Relaxed structures: Fm-3m NaF(100) on I4/mmm Ca4As2O(001)

2 cells of NaF(100) on 1 of Ca4As2O(001), with [010] along [010]; the film is strained by −0.3% and −0.3% in the plane and +0.4% along its normal. The learned potential PET-MAD placed the film on the substrate, for up to three pairs of terminations. DFT then relaxed up to 6 Å on each side of the interface, with the rest of the substrate held and the rest of the film rigid, and the same atoms of each slab alone.

The interface (6 As, 12 Ca, 16 F, 16 Na and 3 O atoms), relaxed in r2SCAN+rVV10:
53
Lattice="4.5304 0 0 0 4.5304 0 0 0 53.76" pbc="T T F"
Ca 0.002 0.004 7.224
As 2.263 2.263 7.63
Ca 2.263 0 9.742
Ca 4.527 2.265 9.745
O 4.53 4.529 9.695
As 2.265 2.265 11.843
Ca 0 0 12.372
Ca 2.265 2.265 14.788
As 0 0 15.317
Ca 2.265 0 17.419
Ca 0 2.265 17.419
O 2.265 2.265 17.419
As 0 0 19.522
Ca 2.265 2.265 20.051
Ca 0 0 22.467
As 2.265 2.265 22.996
O 0.002 0.002 25.131
Ca 2.267 0.001 25.107
Ca 0.001 2.267 25.107
As 2.267 2.267 27.252
Ca 0.006 0.008 27.647
F 0.016 0.023 29.968
Na 2.282 0.032 30.341
Na 0.022 2.29 30.344
F 2.287 2.297 30.678
Na 0.022 0.033 32.745
F 2.287 0.034 32.746
F 0.023 2.298 32.746
Na 2.288 2.299 32.817
F 0.024 0.036 35.048
Na 2.289 0.037 35.058
Na 0.025 2.301 35.058
F 2.29 2.302 35.082
Na 0.025 0.037 37.356
F 2.29 0.037 37.356
F 0.025 2.303 37.356
Na 2.29 2.303 37.356
F 0.025 0.037 39.637
Na 2.29 0.037 39.637
Na 0.025 2.303 39.637
F 2.29 2.303 39.637
Na 0.025 0.037 41.918
F 2.29 0.037 41.918
F 0.025 2.303 41.918
Na 2.29 2.303 41.918
F 0.032 0.041 44.209
Na 2.296 0.041 44.215
Na 0.031 2.306 44.215
F 2.297 2.306 44.209
Na 0.025 0.036 46.493
F 2.291 0.037 46.528
F 0.026 2.302 46.528
Na 2.29 2.301 46.493

The strained slab of Fm-3m NaF(100) alone (16 F and 16 Na atoms), relaxed in r2SCAN+rVV10:
32
Lattice="4.5304 0 0 0 4.5304 0 0 0 30.24" pbc="T T F"
F 0.031 0.045 7.098
Na 2.296 0.045 7.114
Na 0.03 2.31 7.113
F 2.296 2.31 7.097
Na 0.031 0.045 9.399
F 2.296 0.046 9.402
F 0.031 2.311 9.401
Na 2.295 2.311 9.398
F 0.032 0.046 11.694
Na 2.297 0.047 11.695
Na 0.032 2.311 11.694
F 2.297 2.312 11.694
Na 0.033 0.046 13.987
F 2.298 0.046 13.987
F 0.033 2.311 13.987
Na 2.298 2.311 13.987
F 0.033 0.046 16.268
Na 2.298 0.046 16.268
Na 0.033 2.311 16.268
F 2.298 2.311 16.268
Na 0.033 0.046 18.549
F 2.298 0.046 18.549
F 0.033 2.311 18.549
Na 2.298 2.311 18.549
F 0.039 0.05 20.84
Na 2.304 0.05 20.846
Na 0.038 2.315 20.846
F 2.304 2.315 20.84
Na 0.033 0.045 23.123
Na 2.298 2.31 23.123
F 2.298 0.045 23.159
F 0.033 2.311 23.159
